Relaxed structures from a DFT study of the CsCl-type IrAl(110) / 7 atomic planes of N-terminated rock-salt TaN(111) / CsCl-type IrAl(110) junction

They can include metastable forms and reference structures, such as a clean host or a free molecule. Learned potentials proposed many of the starting structures, and made any amorphous part.

The stack (Al80Ir80N48Ta36), relaxed in r2SCAN under constraints:
244
Lattice="6.064 0 0 0 16.6742 0 0 0 41" pbc="T T F"
Ir 0.072 1.913 6.5
Ir 3.104 1.913 6.5
Al 1.588 3.998 6.5
Al 4.62 3.998 6.5
Ir 0.072 6.082 6.5
Ir 3.104 6.082 6.5
Al 1.588 8.166 6.5
Al 4.62 8.166 6.5
Ir 0.072 10.25 6.5
Ir 3.104 10.25 6.5
Al 1.588 12.335 6.5
Al 4.62 12.335 6.5
Ir 0.072 14.419 6.5
Ir 3.104 14.419 6.5
Al 1.588 16.503 6.5
Al 4.62 16.503 6.5
Al 1.588 1.913 8.615
Al 4.62 1.913 8.615
Ir 0.072 3.998 8.615
Ir 3.104 3.998 8.615
Al 1.588 6.082 8.615
Al 4.62 6.082 8.615
Ir 0.072 8.166 8.615
Ir 3.104 8.166 8.615
Al 1.588 10.25 8.615
Al 4.62 10.25 8.615
Ir 0.072 12.335 8.615
Ir 3.104 12.335 8.615
Al 1.588 14.419 8.615
Al 4.62 14.419 8.615
Ir 0.072 16.503 8.615
Ir 3.104 16.503 8.615
Ir 0.043 1.908 10.723
Ir 3.075 1.908 10.723
Al 1.55 3.996 10.748
Al 4.582 3.996 10.748
Ir 0.039 6.081 10.725
Ir 3.071 6.081 10.725
Al 1.576 8.158 10.714
Al 4.608 8.158 10.714
Ir 0.099 10.258 10.727
Ir 3.131 10.258 10.727
Al 1.628 12.334 10.736
Al 4.66 12.334 10.736
Ir 0.107 14.412 10.72
Ir 3.139 14.412 10.72
Al 1.588 16.509 10.719
Al 4.62 16.509 10.719
Ir 3.026 3.989 12.826
Ir 6.058 3.989 12.826
Ir 0.046 8.175 12.813
Ir 3.078 8.175 12.813
Al 1.681 10.266 12.843
Al 4.713 10.266 12.843
Al 1.701 14.411 12.828
Al 4.733 14.411 12.828
Ir 0.082 16.484 12.818
Ir 3.114 16.484 12.818
Al 1.494 1.94 12.86
Al 4.526 1.94 12.86
Al 1.485 6.043 12.866
Al 4.517 6.043 12.866
Ir 0.164 12.344 12.85
Ir 3.196 12.344 12.85
Ir 2.862 1.95 14.9
Ir 5.894 1.95 14.9
Ir 2.864 6.029 14.913
Ir 5.896 6.029 14.913
Al 1.461 8.065 14.927
Al 4.493 8.065 14.927
Ir 0.329 10.318 14.896
Ir 3.361 10.318 14.896
Ir 0.345 14.35 14.921
Ir 3.377 14.35 14.921
Al 1.481 16.596 14.985
Al 4.513 16.596 14.985
Al 1.874 12.333 15.186
Al 4.906 12.333 15.186
Al 1.323 4.001 15.368
Al 4.355 4.001 15.368
N 0.929 8.93 16.62
N 3.961 8.93 16.62
N 0.903 15.613 16.627
N 3.935 15.613 16.627
N 2.52 1.454 16.952
N 5.552 1.454 16.952
N 2.584 6.362 17.019
N 5.616 6.362 17.019
N 1.062 3.967 17.275
N 4.094 3.967 17.275
N 2.337 12.309 17.372
N 5.369 12.309 17.372
Ta 2.384 14.356 17.429
Ta 5.416 14.356 17.429
Ta 0.857 10.895 17.491
Ta 3.889 10.895 17.491
Ta 2.47 8.137 17.861
Ta 5.502 8.137 17.861
Ta 0.943 0.539 18.073
Ta 3.975 0.539 18.073
Ta 2.557 3.027 18.248
Ta 5.589 3.027 18.248
Ta 1.049 5.737 18.371
Ta 4.081 5.737 18.371
N 2.43 10.263 18.914
N 5.462 10.263 18.914
N 0.865 13.775 18.934
N 3.897 13.775 18.934
N 2.437 15.969 18.952
N 5.47 15.969 18.952
N 0.946 7.792 19.309
N 3.978 7.792 19.309
N 1.044 2.299 19.578
N 4.076 2.299 19.578
Ta 2.383 12.366 19.555
Ta 5.415 12.366 19.555
N 2.576 4.721 19.774
N 5.608 4.721 19.773
Ta 0.903 15.335 20.349
Ta 3.935 15.335 20.349
Ta 0.958 9.679 20.409
Ta 3.99 9.679 20.409
Ta 2.545 1.134 20.539
Ta 5.577 1.133 20.539
Ta 2.491 6.79 20.479
Ta 5.523 6.79 20.479
N 0.872 11.747 21.115
N 3.904 11.748 21.115
Ta 1.066 4.103 21.334
Ta 4.098 4.103 21.334
N 2.404 14.169 21.311
N 5.436 14.169 21.311
N 2.502 8.677 21.58
N 5.534 8.677 21.58
N 1.011 0.5 21.937
N 4.043 0.5 21.937
N 2.584 2.693 21.955
N 5.616 2.693 21.955
N 1.019 6.205 21.975
N 4.051 6.205 21.975
Ta 2.399 10.732 22.517
Ta 5.431 10.732 22.517
Ta 0.892 13.442 22.641
Ta 3.923 13.442 22.641
Ta 2.505 15.93 22.815
Ta 5.537 15.93 22.815
Ta 0.978 8.332 23.027
Ta 4.011 8.332 23.027
Ta 2.592 5.573 23.397
Ta 5.624 5.573 23.397
Ta 1.064 2.112 23.46
Ta 4.096 2.112 23.46
N 1.112 4.16 23.517
N 4.144 4.16 23.517
N 2.387 12.502 23.613
N 5.419 12.502 23.613
N 0.865 10.107 23.87
N 3.897 10.107 23.869
N 0.929 15.015 23.937
N 3.961 15.015 23.937
N 2.545 0.856 24.261
N 5.577 0.856 24.261
N 2.52 7.539 24.269
N 5.552 7.538 24.269
Al 2.126 12.468 25.521
Al 5.158 12.468 25.521
Al 1.574 4.136 25.702
Al 4.606 4.136 25.702
Al 1.968 16.547 25.904
Al 5 16.547 25.904
Ir 0.071 2.119 25.967
Ir 3.103 2.119 25.967
Ir 0.088 6.151 25.993
Ir 3.12 6.151 25.993
Al 1.988 8.405 25.962
Al 5.02 8.405 25.962
Ir 0.585 10.441 25.975
Ir 3.617 10.441 25.975
Ir 0.586 14.519 25.989
Ir 3.618 14.519 25.989
Ir 0.253 4.125 28.038
Ir 3.285 4.125 28.038
Al 1.768 6.203 28.046
Al 4.8 6.203 28.046
Al 1.963 10.427 28.023
Al 4.995 10.427 28.023
Al 1.955 14.529 28.028
Al 4.987 14.529 28.028
Al 1.748 2.059 28.06
Al 4.78 2.059 28.06
Ir 0.371 8.294 28.076
Ir 3.403 8.294 28.076
Ir 0.422 12.481 28.063
Ir 3.454 12.481 28.063
Ir 0.334 16.66 28.07
Ir 3.366 16.66 28.07
Al 1.898 12.474 30.14
Al 4.93 12.474 30.14
Ir 0.309 2.058 30.169
Ir 3.341 2.058 30.169
Al 1.821 4.136 30.152
Al 4.853 4.136 30.152
Ir 0.317 6.212 30.162
Ir 3.349 6.212 30.162
Al 1.872 8.312 30.175
Al 4.904 8.312 30.175
Ir 0.378 10.389 30.164
Ir 3.41 10.389 30.164
Ir 0.374 14.562 30.166
Ir 3.406 14.562 30.166
Al 1.86 16.636 30.17
Al 4.892 16.636 30.17
Al 1.861 2.052 32.274
Al 4.893 2.052 32.274
Ir 0.345 4.136 32.274
Ir 3.377 4.136 32.274
Al 1.861 6.22 32.274
Al 4.893 6.22 32.274
Ir 0.345 8.304 32.274
Ir 3.377 8.304 32.274
Al 1.861 10.389 32.274
Al 4.893 10.389 32.274
Ir 0.345 12.473 32.274
Ir 3.377 12.473 32.274
Al 1.861 14.557 32.274
Al 4.893 14.557 32.274
Ir 0.345 16.642 32.274
Ir 3.377 16.642 32.274
Ir 0.345 2.052 34.388
Ir 3.377 2.052 34.388
Al 1.861 4.136 34.388
Al 4.893 4.136 34.388
Ir 0.345 6.22 34.388
Ir 3.377 6.22 34.388
Al 1.861 8.304 34.388
Al 4.893 8.304 34.388
Ir 0.345 10.389 34.388
Ir 3.377 10.389 34.388
Al 1.861 12.473 34.388
Al 4.893 12.473 34.388
Ir 0.345 14.557 34.388
Ir 3.377 14.557 34.388
Al 1.861 16.642 34.388
Al 4.893 16.642 34.388

The stack (Al80Ir80N48Ta36), relaxed in r2SCAN under constraints:
244
Lattice="6.064 0 0 0 16.6742 0 0 0 41" pbc="T T F"
Ir 0.072 1.913 6.5
Ir 3.104 1.913 6.5
Al 1.588 3.998 6.5
Al 4.62 3.998 6.5
Ir 0.072 6.082 6.5
Ir 3.104 6.082 6.5
Al 1.588 8.166 6.5
Al 4.62 8.166 6.5
Ir 0.072 10.25 6.5
Ir 3.104 10.25 6.5
Al 1.588 12.335 6.5
Al 4.62 12.335 6.5
Ir 0.072 14.419 6.5
Ir 3.104 14.419 6.5
Al 1.588 16.503 6.5
Al 4.62 16.503 6.5
Al 1.588 1.913 8.615
Al 4.62 1.913 8.615
Ir 0.072 3.998 8.615
Ir 3.104 3.998 8.615
Al 1.588 6.082 8.615
Al 4.62 6.082 8.615
Ir 0.072 8.166 8.615
Ir 3.104 8.166 8.615
Al 1.588 10.25 8.615
Al 4.62 10.25 8.615
Ir 0.072 12.335 8.615
Ir 3.104 12.335 8.615
Al 1.588 14.419 8.615
Al 4.62 14.419 8.615
Ir 0.072 16.503 8.615
Ir 3.104 16.503 8.615
Ir 0.103 1.905 10.722
Ir 3.135 1.905 10.722
Al 1.602 3.987 10.708
Al 4.634 3.987 10.708
Ir 0.049 6.094 10.718
Ir 3.081 6.094 10.718
Al 1.554 8.178 10.726
Al 4.586 8.178 10.726
Ir 0.04 10.255 10.725
Ir 3.072 10.255 10.725
Al 1.579 12.352 10.725
Al 4.611 12.352 10.725
Ir 0.093 14.43 10.726
Ir 3.125 14.43 10.726
Al 1.621 16.505 10.754
Al 4.653 16.505 10.754
Ir 0.108 3.991 12.792
Ir 3.14 3.991 12.792
Al 1.509 6.093 12.818
Al 4.541 6.093 12.818
Ir 3.03 8.192 12.836
Ir 6.062 8.192 12.836
Al 1.499 10.278 12.846
Al 4.531 10.278 12.846
Ir 0.05 12.368 12.814
Ir 3.082 12.368 12.814
Ir 0.142 16.511 12.845
Ir 3.174 16.511 12.845
Al 1.689 1.883 12.872
Al 4.721 1.883 12.872
Al 1.669 14.463 12.882
Al 4.701 14.463 12.882
Ir 2.893 6.105 14.846
Ir 5.925 6.105 14.846
Ir 0.322 1.89 14.932
Ir 3.354 1.89 14.932
Al 1.712 3.923 14.934
Al 4.744 3.923 14.934
Ir 2.898 10.313 14.899
Ir 5.93 10.313 14.899
Ir 0.291 14.502 14.922
Ir 3.323 14.502 14.922
Al 1.536 12.399 15.036
Al 4.568 12.399 15.036
Al 1.359 8.194 15.074
Al 4.391 8.194 15.074
Al 1.849 16.528 15.358
Al 4.881 16.528 15.358
N 2.316 4.793 16.646
N 5.348 4.793 16.647
N 0.727 13.447 16.828
N 3.759 13.447 16.828
N 2.307 10.934 16.883
N 5.339 10.934 16.883
N 0.655 2.171 17.041
N 3.687 2.171 17.041
N 1.003 8.059 17.009
N 4.035 8.06 17.009
N 2.132 16.401 17.268
N 5.164 16.401 17.268
Ta 2.431 6.704 17.42
Ta 5.462 6.703 17.42
Ta 0.771 9.876 17.709
Ta 3.803 9.876 17.709
Ta 0.761 3.958 17.943
Ta 3.793 3.958 17.943
Ta 0.638 15.194 17.906
Ta 3.67 15.194 17.906
Ta 2.269 12.673 18.134
Ta 5.301 12.673 18.134
Ta 2.173 1.507 18.355
Ta 5.205 1.507 18.355
N 0.824 6.17 18.854
N 3.855 6.17 18.854
N 2.268 9.177 19.228
N 5.3 9.177 19.228
N 0.735 11.512 19.178
N 3.767 11.512 19.178
N 2.206 14.637 19.343
N 5.238 14.637 19.343
N 2.299 3.598 19.375
N 5.331 3.598 19.375
N 0.72 0.505 19.754
N 3.752 0.505 19.754
Ta 0.713 7.945 20.239
Ta 3.745 7.945 20.239
Ta 2.276 5.563 20.355
Ta 5.309 5.564 20.354
Ta 0.73 13.538 20.436
Ta 3.762 13.538 20.436
Ta 0.747 2.576 20.493
Ta 3.779 2.576 20.493
Ta 2.244 10.916 20.578
Ta 5.276 10.916 20.578
Ta 2.298 16.588 21.257
Ta 5.33 16.588 21.256
N 0.788 4.577 21.625
N 3.82 4.577 21.625
N 2.194 7.425 21.649
N 5.226 7.425 21.649
N 0.684 9.794 21.661
N 3.716 9.794 21.661
N 0.776 15.155 21.806
N 3.808 15.155 21.806
N 2.255 12.936 21.861
N 5.287 12.936 21.861
N 2.287 1.953 21.958
N 5.319 1.953 21.958
Ta 3.699 6.45 22.825
Ta 0.667 6.45 22.825
Ta 0.764 11.767 22.868
Ta 3.796 11.767 22.868
Ta 2.272 3.863 23.077
Ta 5.305 3.863 23.078
Ta 2.15 9.296 23.163
Ta 5.182 9.296 23.163
Ta 0.814 1.314 23.407
Ta 3.846 1.314 23.407
Ta 2.292 14.587 23.371
Ta 5.324 14.587 23.371
N 2.343 16.575 23.488
N 5.375 16.575 23.488
N 0.618 8.173 23.926
N 3.65 8.173 23.926
N 2.169 5.688 24.016
N 5.201 5.688 24.016
N 2.254 11.049 24.161
N 5.286 11.049 24.161
N 0.779 13.431 24.199
N 3.811 13.431 24.199
N 0.791 3.211 24.371
N 3.823 3.211 24.37
Al 0.309 8.128 25.825
Al 3.341 8.128 25.825
Al 2.866 16.49 25.795
Al 5.898 16.49 25.795
Al 0.106 12.296 25.897
Al 3.138 12.296 25.897
Ir 1.397 14.453 26.019
Ir 4.429 14.453 26.019
Ir 1.344 1.815 26.082
Ir 4.376 1.815 26.082
Al 0.166 4.023 26.059
Al 3.198 4.023 26.058
Ir 1.811 6.05 26.11
Ir 4.843 6.05 26.11
Ir 1.832 10.204 26.086
Ir 4.864 10.204 26.086
Al 3.026 1.85 28.13
Al 6.058 1.85 28.13
Al 0.173 6.065 28.136
Al 3.205 6.065 28.136
Ir 1.675 8.142 28.15
Ir 4.707 8.142 28.15
Al 0.171 10.21 28.116
Al 3.203 10.21 28.116
Ir 1.575 12.32 28.122
Ir 4.607 12.32 28.122
Al 3.022 14.387 28.112
Al 6.054 14.387 28.112
Ir 1.523 16.448 28.122
Ir 4.555 16.448 28.122
Ir 1.612 3.938 28.182
Ir 4.644 3.938 28.182
Ir 1.572 1.861 30.249
Ir 4.604 1.861 30.249
Al 0.119 8.139 30.241
Al 3.151 8.139 30.241
Ir 1.626 10.226 30.245
Ir 4.658 10.226 30.245
Al 0.078 12.303 30.236
Al 3.11 12.303 30.236
Ir 1.569 14.387 30.242
Ir 4.601 14.387 30.242
Al 0.049 16.46 30.236
Al 3.081 16.46 30.236
Al 0.09 3.962 30.267
Al 3.122 3.962 30.267
Ir 1.631 6.053 30.252
Ir 4.663 6.053 30.252
Al 0.084 1.88 32.357
Al 3.116 1.88 32.357
Ir 1.6 3.964 32.357
Ir 4.632 3.964 32.357
Al 0.084 6.049 32.357
Al 3.116 6.049 32.357
Ir 1.6 8.133 32.357
Ir 4.632 8.133 32.357
Al 0.084 10.217 32.357
Al 3.116 10.217 32.357
Ir 1.6 12.302 32.357
Ir 4.632 12.302 32.357
Al 0.084 14.386 32.357
Al 3.116 14.386 32.357
Ir 1.6 16.47 32.357
Ir 4.632 16.47 32.357
Ir 1.6 1.88 34.471
Ir 4.632 1.88 34.471
Al 0.084 3.964 34.471
Al 3.116 3.964 34.471
Ir 1.6 6.049 34.471
Ir 4.632 6.049 34.471
Al 0.084 8.133 34.471
Al 3.116 8.133 34.471
Ir 1.6 10.217 34.471
Ir 4.632 10.217 34.471
Al 0.084 12.302 34.471
Al 3.116 12.302 34.471
Ir 1.6 14.386 34.471
Ir 4.632 14.386 34.471
Al 0.084 16.47 34.471
Al 3.116 16.47 34.471

The stack (Al80Ir80N48Ta36), relaxed in r2SCAN under constraints:
244
Lattice="6.064 0 0 0 16.6742 0 0 0 41" pbc="T T F"
Al 1.516 0 6.5
Al 4.548 0 6.5
Ir 0 2.084 6.5
Ir 3.032 2.084 6.5
Al 1.516 4.169 6.5
Al 4.548 4.169 6.5
Ir 0 6.253 6.5
Ir 3.032 6.253 6.5
Al 1.516 8.337 6.5
Al 4.548 8.337 6.5
Ir 0 10.421 6.5
Ir 3.032 10.421 6.5
Al 1.516 12.506 6.5
Al 4.548 12.506 6.5
Ir 0 14.59 6.5
Ir 3.032 14.59 6.5
Ir 0 0 8.615
Ir 3.032 0 8.615
Al 1.516 2.084 8.615
Al 4.548 2.084 8.615
Ir 0 4.169 8.615
Ir 3.032 4.169 8.615
Al 1.516 6.253 8.615
Al 4.548 6.253 8.615
Ir 0 8.337 8.615
Ir 3.032 8.337 8.615
Al 1.516 10.421 8.615
Al 4.548 10.421 8.615
Ir 0 12.506 8.615
Ir 3.032 12.506 8.615
Al 1.516 14.59 8.615
Al 4.548 14.59 8.615
Ir 3.011 2.074 10.725
Ir 6.043 2.074 10.725
Al 1.524 4.152 10.725
Al 4.556 4.152 10.725
Ir 0.032 6.248 10.725
Ir 3.064 6.248 10.725
Al 1.55 8.325 10.726
Al 4.582 8.325 10.726
Ir 0.023 10.41 10.718
Ir 3.055 10.41 10.718
Al 1.502 12.516 10.708
Al 4.534 12.516 10.708
Ir 3 14.598 10.722
Ir 6.032 14.598 10.722
Al 1.483 16.672 10.754
Al 4.515 16.672 10.754
Ir 0.021 4.136 12.814
Ir 3.053 4.136 12.814
Al 1.605 6.225 12.846
Al 4.637 6.225 12.846
Ir 0.074 8.312 12.836
Ir 3.106 8.312 12.836
Al 1.595 10.41 12.818
Al 4.627 10.41 12.818
Ir 2.996 12.513 12.792
Ir 6.028 12.513 12.792
Ir 2.962 16.667 12.845
Ir 5.994 16.667 12.845
Al 1.435 2.04 12.882
Al 4.467 2.04 12.882
Al 1.415 14.62 12.872
Al 4.447 14.62 12.872
Ir 0.21 10.398 14.845
Ir 3.243 10.398 14.846
Ir 2.813 2.002 14.922
Ir 5.845 2.002 14.922
Ir 0.205 6.191 14.898
Ir 3.237 6.191 14.898
Al 1.392 12.581 14.933
Al 4.424 12.581 14.933
Ir 2.782 14.613 14.932
Ir 5.814 14.613 14.932
Al 1.566 4.105 15.035
Al 4.598 4.105 15.035
Al 1.744 8.309 15.074
Al 4.776 8.309 15.074
Al 1.255 16.65 15.358
Al 4.287 16.65 15.358
N 0.789 11.711 16.646
N 3.821 11.711 16.647
N 2.378 3.053 16.829
N 5.41 3.053 16.829
N 0.799 5.566 16.882
N 3.83 5.567 16.882
N 2.102 8.444 17.009
N 5.133 8.443 17.009
N 2.45 14.332 17.041
N 5.482 14.332 17.041
N 0.973 0.102 17.268
N 4.005 0.102 17.268
Ta 0.674 9.799 17.419
Ta 3.706 9.8 17.421
Ta 2.335 6.627 17.707
Ta 5.367 6.626 17.707
Ta 2.466 1.308 17.908
Ta 5.498 1.308 17.908
Ta 2.343 12.546 17.942
Ta 5.376 12.546 17.943
Ta 0.837 3.829 18.134
Ta 3.869 3.829 18.134
Ta 0.931 14.996 18.355
Ta 3.963 14.996 18.355
N 2.28 10.332 18.855
N 5.315 10.333 18.855
N 2.371 4.99 19.176
N 5.403 4.99 19.176
N 0.836 7.324 19.226
N 3.869 7.324 19.227
N 0.899 1.865 19.345
N 3.931 1.865 19.345
N 0.806 12.905 19.375
N 3.838 12.905 19.375
N 2.385 15.999 19.754
N 5.417 15.998 19.754
Ta 2.392 8.557 20.237
Ta 5.424 8.557 20.237
Ta 2.376 2.965 20.437
Ta 5.408 2.965 20.437
Ta 0.828 10.94 20.357
Ta 3.859 10.938 20.353
Ta 2.358 13.927 20.493
Ta 5.39 13.927 20.493
Ta 0.861 5.586 20.576
Ta 3.893 5.586 20.576
Ta 0.808 16.589 21.257
Ta 3.839 16.589 21.257
N 0.911 9.074 21.647
N 3.942 9.077 21.648
N 2.317 11.927 21.623
N 5.347 11.927 21.623
N 2.421 6.707 21.659
N 5.453 6.707 21.659
N 2.329 1.348 21.807
N 5.361 1.348 21.807
N 0.851 3.567 21.862
N 3.883 3.567 21.862
N 0.818 14.549 21.958
N 3.85 14.55 21.958
Ta 2.437 10.053 22.823
Ta 5.471 10.053 22.823
Ta 2.342 4.736 22.867
Ta 5.374 4.736 22.867
Ta 0.832 12.637 23.076
Ta 3.864 12.637 23.076
Ta 0.955 7.208 23.161
Ta 3.988 7.208 23.161
Ta 0.813 1.915 23.372
Ta 3.845 1.915 23.372
Ta 2.291 15.188 23.407
Ta 5.323 15.188 23.407
N 0.762 16.601 23.487
N 3.794 16.601 23.487
N 2.487 8.329 23.925
N 5.519 8.33 23.924
N 0.936 10.814 24.016
N 3.967 10.813 24.014
N 2.326 3.073 24.2
N 5.358 3.073 24.2
N 0.851 5.455 24.158
N 3.883 5.456 24.158
N 2.314 13.291 24.369
N 5.345 13.291 24.369
Al 0.238 0.012 25.796
Al 3.27 0.012 25.795
Al 2.795 8.374 25.824
Al 5.827 8.374 25.824
Al 2.997 4.205 25.898
Al 6.029 4.205 25.898
Ir 1.707 2.047 26.019
Ir 4.739 2.047 26.019
Ir 1.272 6.297 26.085
Ir 4.304 6.297 26.085
Ir 1.293 10.451 26.109
Ir 4.325 10.451 26.109
Al 2.938 12.479 26.057
Al 5.97 12.479 26.057
Ir 1.76 14.686 26.08
Ir 4.792 14.686 26.08
Ir 1.581 0.053 28.122
Ir 4.613 0.053 28.122
Al 0.082 2.114 28.111
Al 3.114 2.114 28.111
Ir 1.529 4.181 28.122
Ir 4.561 4.181 28.122
Al 2.933 6.291 28.115
Al 5.965 6.291 28.115
Ir 1.429 8.359 28.148
Ir 4.461 8.359 28.148
Al 2.931 10.436 28.135
Al 5.962 10.436 28.135
Al 0.078 14.651 28.129
Al 3.11 14.651 28.129
Ir 1.492 12.563 28.181
Ir 4.524 12.563 28.181
Al 0.023 0.041 30.235
Al 3.055 0.041 30.235
Ir 1.535 2.114 30.241
Ir 4.567 2.114 30.241
Al 3.026 4.198 30.235
Al 6.058 4.198 30.235
Ir 1.478 6.275 30.244
Ir 4.51 6.276 30.244
Al 2.985 8.362 30.239
Al 6.017 8.362 30.239
Ir 1.532 14.64 30.248
Ir 4.564 14.64 30.248
Ir 1.473 10.449 30.251
Ir 4.505 10.449 30.251
Al 3.014 12.539 30.266
Al 6.045 12.539 30.266
Ir 1.504 0.031 32.356
Ir 4.536 0.031 32.356
Al 3.02 2.115 32.356
Al 6.052 2.115 32.356
Ir 1.504 4.2 32.356
Ir 4.536 4.2 32.356
Al 3.02 6.284 32.356
Al 6.052 6.284 32.356
Ir 1.504 8.368 32.356
Ir 4.536 8.368 32.356
Al 3.02 10.452 32.356
Al 6.052 10.452 32.356
Ir 1.504 12.537 32.356
Ir 4.536 12.537 32.356
Al 3.02 14.621 32.356
Al 6.052 14.621 32.356
Al 3.02 0.031 34.471
Al 6.052 0.031 34.471
Ir 1.504 2.115 34.471
Ir 4.536 2.115 34.471
Al 3.02 4.2 34.471
Al 6.052 4.2 34.471
Ir 1.504 6.284 34.471
Ir 4.536 6.284 34.471
Al 3.02 8.368 34.471
Al 6.052 8.368 34.471
Ir 1.504 10.452 34.471
Ir 4.536 10.452 34.471
Al 3.02 12.537 34.471
Al 6.052 12.537 34.471
Ir 1.504 14.621 34.471
Ir 4.536 14.621 34.471
